Relaxed structures from a DFT study of one impact of a neutral 35 eV Ar atom on fluorinated monoclinic HfO2(-111), with 18.3 F per nm²; incident along the normal, on a line that passes 1.14 Å from F 1.0 Å above the top and 1.30 Å from Hf 0.5 Å below the top

They can include metastable forms, forms that only their symmetry keeps from distorting, and reference structures, such as a clean host or a free molecule. Many lattices were held, and may come from another functional. Learned potentials proposed many of the starting structures, and made any amorphous part.

A slab after an impact (48 F, 36 Hf and 48 O atoms), relaxed in r2SCAN with the first 45 atoms held:
132
Lattice="11.8704 0 0 -4.9449 11.0328 0 0 0 24.8" pbc="T T F"
F 9.338 1.95 2.002
F 3.736 5.632 2
F -1.868 9.308 2
F 6.496 1.331 2.55
F 0.893 5.012 2.549
F 7.156 8.689 2.55
F 2.478 2.905 2.79
F 8.741 6.584 2.793
F 3.136 10.257 2.793
F -0.059 2.375 2.91
F 6.208 6.051 2.912
F 0.603 9.726 2.913
F 7.902 3.656 3.112
F 2.297 7.333 3.113
F -3.308 11.009 3.113
F 10.588 0.273 3.436
F 4.982 3.952 3.436
F -0.624 7.63 3.437
O 4.238 0.622 3.831
Hf 9.644 2.478 3.787
O -1.368 4.301 3.831
Hf 4.039 6.155 3.787
O 4.898 7.978 3.832
Hf -1.566 9.832 3.787
Hf 6.326 0.195 4.047
Hf 0.721 3.875 4.045
Hf 6.986 7.552 4.046
Hf 3.796 2.488 4.232
Hf -1.809 6.166 4.234
Hf 4.457 9.844 4.234
F 8.348 0.873 4.5
F 2.743 4.551 4.499
F -2.862 8.229 4.502
Hf 0.484 0.349 4.714
Hf 6.749 4.027 4.713
Hf 1.144 7.705 4.713
F 1.806 2.053 4.871
O 5.873 2.157 4.941
F 8.072 5.729 4.874
O 0.267 5.835 4.941
F 2.467 9.407 4.875
O 6.533 9.512 4.942
O -0.677 2.062 5.205
O 5.588 5.74 5.205
O -0.017 9.419 5.206
O 8.497 3.226 5.461
O 2.892 6.905 5.461
O -2.713 10.583 5.461
O 3.81 2.914 6.175
O -1.795 6.591 6.176
O 4.471 10.269 6.175
O 6.596 0.199 6.477
O 0.991 3.876 6.477
O 7.256 7.553 6.476
O 0.207 0.253 6.823
O 6.474 3.93 6.823
O 0.867 7.608 6.822
Hf 5.5 1.972 7.093
Hf -0.104 5.65 7.093
Hf 6.162 9.326 7.092
O 4.208 0.42 7.29
Hf -0.295 2.312 7.302
O -1.399 4.099 7.288
Hf 5.971 5.99 7.301
O 4.867 7.775 7.289
Hf 0.366 9.667 7.302
O 9.631 1.679 7.531
Hf 8.526 3.464 7.522
O 4.026 5.357 7.532
Hf 2.92 7.142 7.522
O -1.578 9.034 7.534
Hf -2.685 10.819 7.523
Hf 8.342 0.129 7.725
Hf 2.736 3.808 7.726
Hf -2.869 7.486 7.726
O 1.762 1.851 7.996
O 8.028 5.529 7.997
O 2.422 9.206 7.996
O 7.24 1.899 8.329
O 1.635 5.578 8.325
O -3.97 9.255 8.323
O 4.429 2.858 8.654
O -1.176 6.537 8.655
O 5.092 10.212 8.654
O -0.273 2.544 9.362
O 5.993 6.221 9.363
O 0.389 9.899 9.364
O 2.633 0.034 9.636
O 8.894 3.707 9.636
O 3.294 7.39 9.635
O 2.362 3.627 9.879
O -3.243 7.305 9.881
O 3.026 10.98 9.876
F 0.175 0.038 9.987
F 6.437 3.719 9.987
F 0.832 7.393 9.991
Hf 1.482 1.761 10.094
Hf 7.748 5.439 10.094
Hf 2.143 9.116 10.095
F 5.51 1.205 10.364
F -0.096 4.881 10.366
F 6.172 8.558 10.365
Hf 4.442 3.273 10.596
Hf -1.165 6.951 10.596
Hf 5.104 10.626 10.594
Hf 7.53 1.9 10.81
Hf 1.92 5.573 10.826
Hf -3.684 9.252 10.829
O 9.624 1.463 10.997
O 4.016 5.142 11.002
O -1.587 8.821 11.002
Hf -1.416 3.296 11.067
Hf 4.85 6.974 11.064
Hf -0.754 10.653 11.066
F 3.242 1.823 11.405
F -2.361 5.497 11.405
F 3.906 9.175 11.406
F 0.349 2.133 11.711
F 6.617 5.813 11.711
F 1.011 9.491 11.712
F 5.767 2.855 12.037
F 8.347 3.364 11.967
F 0.163 6.527 12.035
F 2.738 7.045 11.968
F 6.434 10.206 12.034
F -2.866 10.724 11.969
F 7.397 0.773 12.319
F 1.789 4.442 12.33
F 8.06 8.122 12.335
F 4.534 0.156 12.84
F -1.07 3.829 12.843
F 5.198 7.508 12.839
